Relaxed structures: C2/c MgGeO3(110) on C2/m In2Ge2O7(010)

2 cells of MgGeO3(110) on 2 of In2Ge2O7(010), with [001] along [001]; the film is strained by +1.7% and −4.5% in the plane and +1.5% along its normal. The learned potential PET-MAD placed the film on the substrate, for up to three pairs of terminations. DFT then relaxed up to 6 Å on each side of the interface, with the rest of the substrate held and the rest of the film rigid, and the same atoms of each slab alone.

The interface (44 Ge, 20 In, 24 Mg and 142 O atoms), relaxed in r2SCAN+rVV10:
230
Lattice="4.9385 0 0 2.0825 13.077 0 0 0 56" pbc="T T F"
O 0.713 1.854 7.149
O 2.793 4.686 7.145
O 4.223 8.393 7.149
O 6.304 11.224 7.145
In 4.224 3.272 7.36
In 2.796 9.811 7.36
O 2.47 0.001 8.229
O 1.042 6.54 8.229
Ge 1.623 1.478 8.614
Ge 1.888 5.064 8.613
Ge 5.133 8.017 8.614
Ge 5.399 11.602 8.613
O 2.998 2.545 8.909
O 5.451 3.999 8.911
O 1.57 9.083 8.909
O 4.023 10.538 8.911
O 0.666 1.473 10.096
O 2.844 5.066 10.095
O 4.176 8.011 10.096
O 6.354 11.605 10.095
In 4.224 3.271 10.511
In 2.796 9.809 10.511
In 4.938 0.001 11.454
In 3.51 6.539 11.454
O 3.551 1.701 11.738
O 4.896 4.838 11.74
O 2.123 8.24 11.738
O 3.468 11.377 11.74
O 1.216 0.591 13.174
Ge 2.546 1.733 13.174
O 1.755 3.269 13.174
Ge 0.964 4.805 13.174
O 2.294 5.948 13.174
O 4.726 7.129 13.174
Ge 6.057 8.272 13.174
O 5.266 9.808 13.174
Ge 4.475 11.344 13.174
O 5.805 12.486 13.174
O 3.518 1.696 14.637
O 4.931 4.842 14.637
O 2.09 8.235 14.637
O 3.503 11.38 14.637
In 0 0 14.878
In 3.51 6.538 14.878
In 4.224 3.269 15.873
In 2.796 9.808 15.873
O 0.707 1.573 16.114
O 2.804 4.966 16.114
O 4.217 8.111 16.114
O 6.314 11.504 16.114
O 2.469 0 17.578
Ge 1.678 1.536 17.578
O 3.009 2.679 17.578
O 5.441 3.86 17.578
Ge 1.832 5.003 17.578
O 1.041 6.538 17.578
Ge 5.189 8.074 17.578
O 1.58 9.217 17.578
O 4.013 10.398 17.578
Ge 5.343 11.541 17.578
O 0.707 1.573 19.041
O 2.804 4.966 19.041
O 4.217 8.111 19.041
O 6.314 11.504 19.041
In 4.224 3.269 19.282
In 2.796 9.808 19.282
In 0 0 20.277
In 3.51 6.538 20.277
O 3.518 1.696 20.518
O 4.931 4.842 20.518
O 2.09 8.235 20.518
O 3.503 11.38 20.518
O 1.216 0.591 21.982
Ge 2.546 1.733 21.982
O 1.755 3.269 21.982
Ge 0.964 4.805 21.982
O 2.294 5.948 21.982
O 4.726 7.129 21.982
Ge 6.057 8.272 21.982
O 5.266 9.808 21.982
Ge 4.475 11.344 21.982
O 5.805 12.486 21.982
O 3.512 1.681 23.433
O 4.895 4.838 23.419
O 2.14 8.265 23.422
O 3.514 11.383 23.44
In 3.504 6.548 23.7
In 7.011 13.06 23.681
In 4.171 3.261 24.632
In 2.889 9.822 24.692
O 0.717 1.544 24.868
O 2.778 5.025 24.986
O 4.254 8.023 25.032
O 6.4 11.553 25.02
O 2.804 2.713 26.268
O 5.262 4.054 26.293
O 1.639 9.127 26.286
Ge 1.565 1.431 26.404
O 4.126 10.523 26.392
Ge 1.834 4.944 26.464
Ge 5.237 7.983 26.501
Ge 5.509 11.632 26.54
O 2.645 0.102 26.664
O 1.212 6.54 26.819
O 0.424 1.526 27.69
In 4.14 3.199 27.854
In 2.884 9.623 27.875
O 6.599 11.516 27.915
O 4.365 8.208 27.991
O 2.591 4.646 28.051
O 5.291 3.417 29.623
O 1.78 9.694 29.628
Mg 1.532 5.052 29.771
Mg 2.209 11.697 29.888
O 2.179 6.911 30.134
O 1.064 0.436 30.185
Ge 0.391 1.958 30.574
Ge 1.458 8.367 30.657
O 3.923 11.009 30.746
O 2.966 4.429 30.874
O 3.624 1.666 31.099
O 4.69 8.219 31.151
Mg 3.68 6.27 31.282
Mg 4.618 12.835 31.298
O 5.404 5.46 31.703
O 6.329 11.966 31.732
Ge 2.885 3.103 31.932
Ge 3.911 9.693 31.872
O 1.202 2.478 32.119
O 2.273 8.975 32.176
O 2.785 6.31 33.114
O 3.759 12.863 33.117
Ge 1.102 5.713 33.261
Ge 2.086 12.243 33.271
O 4.616 10.006 33.404
O 3.574 3.402 33.458
O 4.164 0.632 33.95
O 5.253 7.173 33.968
Mg 5.211 2.564 34.088
Mg 6.246 9.098 34.075
O 1.076 4.483 34.491
O 2.104 11.021 34.5
Ge 2.514 0.381 34.595
Ge 3.593 6.925 34.593
O 1.849 1.872 35.035
O 2.911 8.414 35.029
Mg 2.752 3.665 35.292
Mg 3.794 10.204 35.292
O 3.581 5.62 35.729
O 4.622 12.158 35.729
O 4.445 2.884 36.034
O 5.487 9.423 36.034
Mg 5.275 4.835 36.47
Mg 6.316 11.374 36.47
O 0.19 0.117 36.768
O 1.231 6.656 36.768
Ge 4.463 1.613 37.21
O 2.008 3.991 37.229
Ge 5.504 8.151 37.21
O 3.05 10.529 37.229
Mg 2.834 5.932 37.657
Mg 3.876 12.47 37.657
O 2.793 1.336 37.791
O 3.834 7.875 37.791
O 4.447 4.989 38.312
O 5.489 11.527 38.312
Ge 2.016 2.791 38.486
Ge 3.057 9.33 38.486
O 5.278 2.19 38.717
O 6.319 8.729 38.717
O 1.907 5.926 39.59
O 2.948 12.465 39.59
Ge 5.168 5.325 39.819
Ge 6.21 11.864 39.819
O 2.736 3.127 39.995
O 3.777 9.666 39.995
O 3.35 0.241 40.515
O 4.391 6.78 40.515
Mg 4.349 2.185 40.651
Mg 5.39 8.724 40.651
O 5.175 4.128 41.079
Ge 2.721 6.506 41.095
O 6.216 10.667 41.079
Ge 3.762 13.045 41.095
O 1.012 1.461 41.539
O 2.053 8 41.539
Mg 1.908 3.282 41.837
Mg 2.949 9.821 41.837
O 2.737 5.236 42.274
O 3.778 11.775 42.274
O 3.601 2.501 42.578
O 4.642 9.04 42.578
Mg 4.431 4.452 43.015
Mg 5.472 10.99 43.015
O 5.325 6.273 43.313
O 6.367 12.811 43.313
Ge 3.598 1.214 43.727
Ge 4.639 7.752 43.727
O 1.175 3.648 43.8
O 2.216 10.187 43.8
O 1.94 0.956 44.331
Mg 1.961 5.569 44.27
O 2.981 7.494 44.331
Mg 3.003 12.108 44.27
O 3.612 4.723 44.886
O 4.653 11.261 44.886
Ge 1.165 2.416 45.017
Ge 2.206 8.954 45.017
O 4.431 1.821 45.196
O 5.472 8.359 45.196
O 1.002 5.698 46.255
O 2.043 12.236 46.255
Ge 4.27 5.026 46.438
Ge 5.311 11.564 46.438
O 1.889 2.684 46.535
O 2.93 9.222 46.535
Mg 3.586 1.78 47.035
Mg 4.627 8.319 47.035
O 3.515 6.455 47.244
O 4.556 12.994 47.244
O 4.229 3.649 47.462
O 5.27 10.187 47.462
Ge 1.821 6.177 47.857
Ge 2.862 12.715 47.857
O 5.12 1.226 48.25
Mg 0.969 3.136 48.221
O 6.162 7.764 48.25
Mg 2.01 9.675 48.221
O 1.657 4.826 48.861
O 2.699 11.365 48.861

The strained slab of C2/c MgGeO3(110) alone (24 Ge, 24 Mg and 72 O atoms), relaxed in r2SCAN+rVV10:
120
Lattice="4.9385 0 0 2.0825 13.077 0 0 0 33.6" pbc="T T F"
O 0.58 3.317 7.086
O 1.621 9.855 7.086
O 1.019 0.384 7.701
Mg 1.27 5.006 7.728
O 2.06 6.922 7.701
Mg 2.312 11.544 7.728
Ge 0.416 1.968 8.095
Ge 1.457 8.507 8.095
O 2.946 4.5 8.5
O 3.988 11.038 8.5
O 3.658 1.69 8.702
O 4.699 8.228 8.702
Mg 3.586 6.366 8.931
Mg 4.628 12.905 8.931
O 5.29 5.469 9.419
O 6.332 12.007 9.419
Ge 2.904 3.116 9.517
Ge 3.945 9.654 9.517
O 1.233 2.442 9.7
O 2.275 8.98 9.7
O 2.738 6.341 10.769
O 3.779 12.88 10.769
Ge 1.069 5.73 10.944
Ge 2.11 12.268 10.944
O 3.569 3.406 11.066
O 4.611 9.945 11.065
O 4.184 0.649 11.626
O 5.225 7.188 11.626
Mg 5.217 2.562 11.69
Mg 6.258 9.101 11.689
O 1.073 4.481 12.143
O 2.114 11.019 12.143
Ge 2.528 0.395 12.249
Ge 3.569 6.933 12.249
O 1.847 1.881 12.679
O 2.888 8.42 12.679
Mg 2.758 3.661 12.93
Mg 3.799 10.2 12.93
O 3.587 5.616 13.367
O 4.628 12.154 13.367
O 4.451 2.88 13.671
O 5.492 9.419 13.671
Mg 5.281 4.831 14.108
Mg 6.322 11.37 14.108
O 0.196 0.113 14.406
O 1.237 6.652 14.406
Ge 4.468 1.608 14.848
Ge 5.51 8.147 14.848
O 2.014 3.987 14.867
O 3.055 10.525 14.867
Mg 2.84 5.928 15.294
Mg 3.881 12.466 15.294
O 2.798 1.332 15.429
O 3.84 7.871 15.429
O 4.453 4.984 15.949
O 5.494 11.523 15.949
Ge 2.022 2.787 16.124
Ge 3.063 9.326 16.124
O 5.283 2.186 16.354
O 6.325 8.725 16.354
O 1.912 5.922 17.228
O 2.954 12.461 17.228
Ge 5.174 5.321 17.457
Ge 6.215 11.86 17.457
O 2.741 3.123 17.633
O 3.783 9.662 17.633
O 3.356 0.237 18.153
O 4.397 6.776 18.153
Mg 4.354 2.181 18.288
Mg 5.395 8.72 18.288
O 5.18 4.124 18.717
Ge 2.726 6.502 18.733
O 6.222 10.663 18.717
Ge 3.768 13.041 18.733
O 1.018 1.457 19.177
O 2.059 7.996 19.177
Mg 1.913 3.278 19.475
Mg 2.955 9.817 19.475
O 2.742 5.232 19.912
O 3.783 11.771 19.912
O 3.607 2.497 20.216
O 4.648 9.036 20.216
Mg 4.436 4.448 20.653
Mg 5.478 10.986 20.653
O 5.331 6.269 20.951
O 6.372 12.807 20.951
Ge 3.603 1.21 21.365
O 1.18 3.644 21.438
Ge 4.644 7.748 21.365
O 2.222 10.183 21.438
Mg 1.967 5.565 21.908
Mg 3.008 12.104 21.908
O 1.945 0.952 21.969
O 2.986 7.49 21.969
O 3.617 4.718 22.523
O 4.658 11.257 22.523
Ge 1.171 2.412 22.655
Ge 2.212 8.95 22.655
O 4.436 1.817 22.834
O 5.477 8.355 22.834
O 1.007 5.694 23.893
O 2.049 12.232 23.893
Ge 4.276 5.022 24.075
Ge 5.317 11.56 24.075
O 1.894 2.68 24.172
O 2.935 9.218 24.172
Mg 3.591 1.776 24.672
Mg 4.633 8.315 24.672
O 3.521 6.451 24.881
O 4.562 12.99 24.881
O 4.234 3.645 25.1
O 5.276 10.183 25.1
Ge 1.826 6.173 25.495
Ge 2.868 12.711 25.495
O 5.126 1.222 25.887
Mg 0.974 3.132 25.859
O 6.167 7.76 25.887
Mg 2.016 9.671 25.859
O 1.663 4.822 26.499
O 2.704 11.361 26.499
